Relaxed structures from a DFT study of an N dangling bond (backed by two Al and one Ga) near the interface of Si3N4 on the polar faces of Al0.25Ga0.75N

They can include metastable forms and reference structures, such as a clean host or a free molecule. Learned potentials proposed many of the starting structures, and made any amorphous part.

A periodic cell (Al40Ga110H41N292Si100, charge -1), relaxed in HSE06:
583
Lattice="11.0371 11.4701 0 -11.9201 11.4701 0 -0.3003 -0.2072 23.7841" pbc="T T T"
H -4.178 10.317 0.023
H 7.359 10.288 0.022
N 0.042 6.633 0.533
N -1.719 12.671 0.474
N 9.759 12.68 0.475
N -0.397 18.094 0.529
N -2.303 4.409 0.678
N -2.745 15.879 0.678
N 0.755 3.524 0.838
N 2.127 8.902 0.849
N -0.912 9.682 0.831
N -7.163 11.078 0.774
N 4.305 11.078 0.768
N -4.924 13.452 0.805
N 6.554 13.451 0.802
N -8.081 14.188 0.835
N 3.391 14.187 0.831
N 0.309 14.996 0.836
N -5.826 16.499 0.765
N 5.65 16.497 0.766
N -3.169 7.372 0.923
N -6.228 8.043 0.921
N 5.251 8.044 0.921
N -3.606 18.846 0.92
N 1.694 20.374 0.855
N -1.329 21.164 0.923
N 3.104 5.807 0.968
N -4.002 10.421 1.01
N 7.487 10.419 1.012
N -10.268 11.893 0.976
N 1.197 11.888 0.961
N 2.66 17.28 0.971
Ga -3.173 13.977 1.246
Ga 8.315 13.95 1.242
Ga -1.335 7.858 1.335
Al 9.315 10.909 1.296
Al -2.223 10.972 1.321
Ga -1.76 19.415 1.294
Al 0.408 1.668 1.359
Ga -0.526 4.868 1.394
Ga -3.641 5.57 1.442
Ga 1.791 7.051 1.374
Al 0.843 10.191 1.426
Ga -5.379 11.746 1.425
Ga 6.118 11.735 1.412
Ga -8.553 12.362 1.446
Ga 2.926 12.365 1.436
Al -0.033 13.154 1.356
Ga -6.228 14.666 1.399
Ga 5.25 14.658 1.397
Ga -0.966 16.365 1.391
Ga -4.075 17.06 1.44
Ga 1.341 18.533 1.371
Al 0.349 21.651 1.405
Ga 2.581 4.093 1.459
Al 4.77 6.272 1.455
Ga -4.488 8.632 1.548
Ga 7.006 8.633 1.55
Ga -7.582 9.331 1.5
Ga 3.909 9.331 1.495
Ga 2.136 15.57 1.457
Al 4.323 17.741 1.457
N -2.247 10.939 3.239
N 0.358 1.761 3.278
N -2.686 2.522 3.254
N -0.513 4.849 3.308
N -1.373 7.842 3.296
N 0.864 10.077 3.333
N 9.208 10.957 3.256
N -0.081 13.227 3.273
N -3.124 13.987 3.255
N -0.952 16.314 3.307
N -1.821 19.291 3.307
N 2.578 4.056 3.407
N -3.65 5.55 3.368
N -6.647 6.33 3.378
N 4.828 6.33 3.377
N 1.734 7.114 3.373
N -7.568 9.322 3.427
N 3.899 9.322 3.422
N -5.387 11.677 3.374
N 6.083 11.675 3.366
N -8.412 12.432 3.392
N 3.053 12.426 3.384
N -6.254 14.795 3.359
N 5.221 14.793 3.357
N 2.135 15.524 3.406
N -4.094 17.016 3.367
N 1.295 18.585 3.375
N 0.454 21.559 3.356
N -4.523 8.615 3.456
N 6.95 8.614 3.46
Ga -2.274 4.286 3.949
Al 3.045 5.83 3.917
Ga -0.929 9.648 3.932
Ga -10.227 11.914 3.909
Ga 1.247 11.919 3.914
Ga -1.82 12.716 3.941
Ga 9.655 12.708 3.941
Ga -4.919 13.486 3.926
Ga 6.56 13.48 3.92
Ga -2.713 15.763 3.946
Al 2.599 17.303 3.914
Ga -1.367 21.119 3.861
Ga 0.804 3.518 3.963
Ga -0.03 6.607 3.992
Ga -3.144 7.341 3.978
Al -6.258 8.08 4.016
Al 5.223 8.081 4.013
Al 2.143 8.854 3.997
Ga -4.022 10.436 3.971
Ga 7.462 10.44 3.968
Ga -7.13 11.144 4.037
Ga 4.35 11.145 4.031
Ga -8.012 14.228 3.99
Ga 3.464 14.227 3.986
Ga 0.361 14.995 3.961
Al -5.826 16.529 3.973
Al 5.649 16.526 3.974
Ga -0.478 18.085 3.989
Ga -3.577 18.815 3.976
Al 1.703 20.329 3.999
N 3.001 5.844 5.848
N 2.562 17.311 5.848
N -1.378 1.233 5.901
N 0.777 3.547 5.921
N -2.225 4.301 5.902
N -5.368 5.042 5.861
N -0.029 6.559 5.944
N -3.14 7.36 5.916
N -6.28 8.128 5.897
N 5.192 8.129 5.895
N -9.305 8.848 5.906
N 2.166 8.852 5.9
N -0.941 9.651 5.884
N -4.052 10.455 5.924
N 7.42 10.455 5.927
N -10.22 11.938 5.895
N 1.254 11.931 5.891
N -1.821 12.697 5.896
N -4.929 13.429 5.902
N 6.548 13.428 5.899
N -8.021 14.223 5.934
N 3.456 14.22 5.93
N 0.335 15.013 5.92
N -2.666 15.77 5.901
N -5.81 16.513 5.861
N -0.467 18.025 5.947
N -3.587 18.829 5.92
N -1.381 21.122 5.861
N -7.105 11.129 5.99
N 4.37 11.13 5.985
Ga -2.714 2.497 6.51
Ga 2.571 4.052 6.519
Al -0.494 4.801 6.522
Ga -3.602 5.557 6.496
Ga -6.703 6.319 6.512
Ga 4.776 6.32 6.512
Al 1.725 7.093 6.489
Ga -1.363 7.873 6.533
Ga -4.5 8.644 6.505
Ga 6.979 8.645 6.501
Al -7.581 9.364 6.523
Al 3.897 9.365 6.521
Ga -10.651 10.146 6.526
Ga 0.834 10.146 6.545
Ga -2.265 10.917 6.543
Ga 9.219 10.911 6.526
Al -5.37 11.684 6.531
Al 6.109 11.682 6.529
Ga -3.156 13.971 6.51
Ga -6.249 14.73 6.531
Ga 5.23 14.727 6.529
Ga 2.13 15.522 6.517
Al -0.935 16.274 6.52
Ga -4.043 17.03 6.495
Al 1.283 18.563 6.487
Ga -1.802 19.352 6.516
Ga 0.388 1.737 6.553
Ga -8.466 12.435 6.561
Ga 3.014 12.434 6.56
Ga -0.054 13.209 6.554
N -0.486 4.79 8.42
N -3.65 5.553 8.434
N 1.727 7.094 8.381
N 6.945 8.625 8.45
N -7.552 9.328 8.416
N 3.923 9.328 8.413
N -5.38 11.686 8.437
N 6.095 11.687 8.436
N -0.928 16.258 8.419
N -4.092 17.022 8.434
N 1.288 18.563 8.381
N 0.419 1.701 8.529
N -2.722 2.502 8.455
N 2.613 4.008 8.482
N -6.65 6.314 8.475
N 4.827 6.314 8.475
N -1.372 7.91 8.476
N -4.531 8.626 8.451
N -10.631 10.19 8.513
N 0.847 10.19 8.52
N -2.265 10.913 8.496
N 9.213 10.913 8.489
N -8.494 12.471 8.527
N 2.982 12.47 8.525
N -0.023 13.169 8.527
N -3.161 13.971 8.454
N -6.287 14.754 8.492
N 5.191 14.753 8.49
N 2.171 15.477 8.481
N -1.813 19.38 8.468
Ga -2.279 4.309 9.027
Al -5.371 5.032 9.049
Ga -0.037 6.601 9.024
Ga -3.164 7.358 9.015
Al -6.254 8.088 9.027
Al 5.224 8.088 9.026
Ga -2.72 15.78 9.026
Al -5.812 16.503 9.049
Ga -0.48 18.074 9.017
Ga -3.603 18.83 9.008
Ga -1.39 1.233 9.101
Ga 0.845 3.514 9.127
Ga 3.023 5.814 9.088
Ga -9.325 8.858 9.101
Ga 2.155 8.856 9.106
Ga -4.05 10.408 9.084
Ga 7.43 10.408 9.077
Ga -7.166 11.133 9.061
Ga 4.312 11.133 9.061
Ga -1.831 12.705 9.106
Ga -4.938 13.469 9.09
Ga 6.54 13.468 9.089
Al -8.021 14.227 9.1
Al 3.457 14.228 9.099
Ga 0.403 14.986 9.127
Ga 2.581 17.284 9.087
Ga -0.918 9.692 9.189
Al -10.202 11.921 9.159
Al 1.277 11.923 9.164
Ga -1.359 21.162 9.179
N -5.35 4.999 10.944
N -0.018 6.64 10.949
N -3.136 7.379 10.925
N -6.267 8.082 10.916
N 5.21 8.083 10.915
N -5.792 16.469 10.944
N -0.46 18.11 10.945
N -3.577 18.849 10.92
N -1.411 1.293 11.048
N -2.283 4.312 10.952
N 2.964 5.841 11.037
N -4.048 10.409 11.049
N 7.43 10.409 11.045
N -7.212 11.045 11.004
N 4.265 11.045 11.003
N -8.017 14.235 11.002
N 3.461 14.234 11.001
N -2.724 15.781 10.951
N 2.523 17.311 11.036
N 0.82 3.496 11.126
N -9.302 8.805 11.074
N 2.177 8.805 11.076
N -10.232 11.92 11.086
N 1.245 11.92 11.087
N -1.852 12.764 11.051
N -4.882 13.449 11.062
N 6.596 13.449 11.062
N 0.379 14.966 11.126
N -0.922 9.752 11.21
N -1.363 21.223 11.205
Ga -0.51 4.863 11.524
Ga -0.952 16.335 11.522
Al 0.354 1.706 11.64
Al -2.692 2.576 11.574
Ga -3.618 5.617 11.58
Ga -6.697 6.269 11.556
Ga 4.782 6.27 11.556
Ga -1.382 7.897 11.602
Ga -4.496 8.593 11.563
Ga 6.983 8.593 11.559
Al -7.554 9.262 11.596
Al 3.926 9.263 11.598
Ga -5.455 11.636 11.592
Ga 6.024 11.636 11.59
Al -0.087 13.178 11.642
Al -3.134 14.048 11.575
Ga -6.251 14.698 11.626
Ga 5.227 14.697 11.626
Ga -4.058 17.089 11.577
Ga -1.823 19.369 11.598
Al 1.668 7.071 11.674
Ga 9.132 11.024 11.746
Ga -8.445 12.435 11.7
Ga 3.034 12.435 11.701
Al 1.226 18.542 11.671
Ga 2.603 4.056 11.78
Ga -2.348 11.026 11.752
Ga 2.162 15.527 11.779
Ga -10.538 10.116 11.86
Ga 0.942 10.116 11.864
H 0.238 1.508 13.219
H -0.203 12.976 13.221
H -8.209 12.59 13.284
H 3.264 12.59 13.284
N -2.536 2.943 13.381
N 6.973 8.273 13.448
N -5.825 11.494 13.426
N 5.653 11.495 13.424
N -2.978 14.414 13.381
N -1.125 16.668 13.45
N -0.684 5.197 13.452
N -3.403 5.764 13.495
N -6.471 6.101 13.454
N 5.006 6.101 13.455
N 1.385 7.156 13.547
N -1.495 7.809 13.495
N -4.505 8.272 13.45
N -3.845 17.236 13.493
N 0.944 18.626 13.545
N -1.936 19.281 13.492
N -7.427 8.686 13.552
N 4.051 8.685 13.552
N 2.945 4.278 13.658
N -6.352 14.608 13.733
N 5.126 14.608 13.733
N 2.504 15.75 13.658
N -9.911 9.832 13.815
N 1.568 9.832 13.814
N -2.902 11.475 13.808
N 8.576 11.474 13.807
H -0.02 4.532 13.876
Si -2.327 4.562 13.927
H -7.221 9.618 13.942
H 4.258 9.618 13.943
H -5.382 14.863 13.947
H 6.096 14.863 13.946
Si -2.768 16.035 13.925
H -0.461 16.004 13.874
Si -3.09 7.406 14.007
Si -5.997 7.612 14.04
Si 5.483 7.612 14.04
Si -3.531 18.878 14.005
Si -0.221 6.838 14.114
Si -0.663 18.31 14.112
Si -7.375 16.121 14.215
Si 4.103 16.122 14.215
H 0.449 2.647 14.306
Si 2.377 8.346 14.313
H 0.009 14.119 14.304
Si 1.934 19.817 14.312
H -2.163 10.983 14.36
H 9.315 10.981 14.358
Si -4.525 11.196 14.49
Si 6.953 11.195 14.488
Si -6.313 12.823 14.454
Si 5.167 12.824 14.455
Si -3.079 13.197 14.566
Si 8.4 13.195 14.566
N 0.552 3.389 15.008
N 0.111 14.861 15.006
Si 2.171 3.906 15.124
Si -10.585 10.603 15.112
Si 0.895 10.605 15.11
N -4.659 12.862 15.15
N 6.82 12.861 15.149
Si 1.729 15.38 15.124
N -10.397 12.275 15.382
N 1.084 12.276 15.38
N -0.808 10.654 15.53
N -1.25 22.122 15.534
N -2.276 4.315 15.594
N -2.717 15.787 15.592
N -3.023 7.853 15.713
N -8.555 14.214 15.706
N 2.923 14.218 15.706
N -3.464 19.325 15.711
N -1.379 1.838 15.765
N -5.797 7.658 15.751
N 5.681 7.657 15.751
N -4.894 10.183 15.788
N 6.582 10.181 15.785
N -7.262 11.948 15.769
N 4.216 11.949 15.768
N -1.819 13.31 15.764
N -0.394 6.787 15.866
N -7.228 16.308 15.947
N 4.251 16.311 15.947
N -0.836 18.26 15.863
Si -0.863 3.458 16.025
N -8.676 8.048 16.003
N 2.801 8.048 16.004
Si -1.304 14.931 16.023
Si -0.1 0.808 16.14
Si -0.539 12.28 16.137
Si -8.899 12.654 16.144
Si 2.58 12.657 16.143
H -2.44 5.104 16.203
H -2.88 16.576 16.2
N 1.938 5.255 16.252
Si -4.451 8.592 16.29
Si 7.028 8.592 16.29
N 1.495 16.728 16.253
Si -1.68 7.581 16.748
Si -7.113 7.934 16.744
Si 4.366 7.933 16.745
N -10.201 10.021 16.749
N 1.277 10.022 16.747
Si -2.122 19.053 16.747
Si -6.214 10.871 16.778
Si 5.264 10.871 16.776
Si -7.394 14.818 16.842
Si 4.083 14.821 16.842
H -5.511 13.532 16.928
H 5.965 13.533 16.926
Si 0.483 5.751 17.006
Si 0.039 17.225 17.008
Si 3.43 5.398 17.056
Si -0.372 10.201 17.15
Si 2.988 16.872 17.055
Si -0.813 21.67 17.155
Si -8.975 9.162 17.448
Si 2.503 9.163 17.445
N -7.243 9.581 17.373
N 4.234 9.58 17.373
N -0.417 4.215 17.467
N -0.858 15.686 17.464
N -6.239 13.835 17.58
N 5.238 13.837 17.579
H -4.672 6.053 17.697
H -5.107 17.511 17.667
N -1.187 8.916 17.786
N -9.334 12.831 17.788
N 2.144 12.836 17.787
N -1.63 20.385 17.787
N -0.149 0.315 17.862
N -2.082 6.431 17.943
N 4.045 6.707 17.95
N -0.591 11.786 17.859
N -2.522 17.901 17.939
N 3.605 18.179 17.95
N -4.405 8.773 18.005
N 7.072 8.773 18.004
N -5.085 11.597 18.033
N 6.393 11.598 18.028
N 3.487 4.009 18.059
N 3.045 15.483 18.059
H -9.894 12.096 18.191
H 1.592 12.098 18.194
N 0.597 6.749 18.437
N 0.151 18.222 18.44
H -3.19 13.618 18.55
H 8.3 13.612 18.532
Si -3.997 17.46 18.634
Si -3.552 5.995 18.652
Si -4.12 10.366 18.731
Si 7.357 10.366 18.73
Si -9.249 14.202 18.8
Si 2.225 14.209 18.798
Si -1.42 3.89 18.908
Si -1.865 15.365 18.902
N -1.828 2.209 18.979
Si -6.027 12.758 19.013
Si 5.453 12.756 19.008
N -2.271 13.682 18.975
N -3.127 4.431 19.201
Si -0.914 6.514 19.228
N -9.371 8.847 19.182
N 2.101 8.848 19.18
N -3.572 15.898 19.19
Si -1.363 17.991 19.233
Si -1.116 0.683 19.287
N -2.509 10.676 19.35
Si -1.56 12.158 19.276
N 8.967 10.675 19.35
Si -1.379 9.3 19.486
Si -1.825 20.768 19.487
Si -4.983 8.128 19.569
Si 6.495 8.128 19.573
Si 4.268 6.283 19.672
Si 3.823 17.755 19.671
N 1.302 3.032 19.83
Si 1.597 7.268 19.786
N -6.943 11.408 19.811
N 4.525 11.414 19.803
N 0.851 14.506 19.823
Si 1.149 18.741 19.79
N -0.548 4.98 19.931
N -0.996 16.452 19.928
N -8.098 13.762 19.973
N 3.365 13.773 19.981
N -6.505 16.377 20.024
N 4.975 16.382 20.027
N 2.557 5.864 20.124
N -3.985 6.865 20.1
N -6.589 7.93 20.119
N 4.886 7.929 20.118
N 2.113 17.337 20.122
N -4.436 18.319 20.081
N -1.588 7.777 20.168
N -4.842 9.756 20.17
N 6.622 9.763 20.162
N -5.523 13.96 20.225
N 5.948 13.96 20.222
N -2.047 19.249 20.173
Si -4.378 4.057 20.297
Si -4.82 15.534 20.293
N -0.034 9.893 20.433
Si -9.766 10.067 20.421
Si 1.71 10.069 20.419
N -9.783 11.793 20.36
N 1.688 11.796 20.353
N -0.47 21.362 20.416
Si 1.123 4.659 20.471
Si 0.673 16.134 20.469
Si 4.772 9.748 20.647
Si -7.027 14.839 20.616
Si 4.447 14.844 20.613
Si -6.7 9.745 20.653
Si -8.151 12.202 20.658
Si 3.32 12.209 20.652
Si 1.123 1.598 20.912
H -0.391 10.707 20.949
Si 0.68 13.076 20.906
N -0.492 0.935 21.002
N -0.936 12.406 20.998
H -0.838 22.134 20.981
Si -2.79 7.374 21.321
H 0.144 8.222 21.348
Si -3.253 18.833 21.322
N 0.69 7.363 21.396
N 0.243 18.834 21.392
H -0.298 19.698 21.36
N -8.34 9.895 21.515
N 3.126 9.895 21.512
Si -4.221 10.092 21.769
Si 7.239 10.079 21.771
N -4.133 4.324 22.034
N -3.548 11.745 22.023
N 7.93 11.731 22.023
N -4.577 15.796 22.032
N 0.769 4.828 22.183
N -1.937 6.029 22.212
N -3.283 8.742 22.175
N 8.103 8.693 22.164
N 5.511 10.156 22.245
N 0.324 16.301 22.178
N -2.381 17.494 22.207
N -5.95 10.15 22.253
H -4.352 12.293 22.343
H 7.128 12.281 22.345
N -7.853 12.412 22.333
N 3.615 12.414 22.329
N -7.415 15.113 22.269
N 4.064 15.115 22.269
Si -1.667 1.236 22.396
N 1.667 2.299 22.396
N -1.371 3.031 22.382
H -6.017 6.137 22.394
H 5.456 6.137 22.392
Si -2.111 12.726 22.381
N 1.221 13.771 22.394
N -1.816 14.503 22.383
Si -0.171 6.238 22.494
Si -0.616 17.716 22.503
Si -2.52 4.399 22.69
Si -2.966 15.878 22.69
Si -7.429 10.829 22.81
Si 4.041 10.831 22.804
Si -6.159 16.221 22.796
Si 5.32 16.219 22.797
Si 0.363 3.346 22.899
Si -8.501 13.882 22.901
Si 2.975 13.885 22.896
Si -0.078 14.824 22.898
H 1.895 8.684 23.613
H -1.259 9.459 23.593
H 1.445 20.161 23.619
H -3.524 7.327 23.698
H -6.501 7.888 23.686
H 4.989 7.89 23.686
H -3.972 18.817 23.697
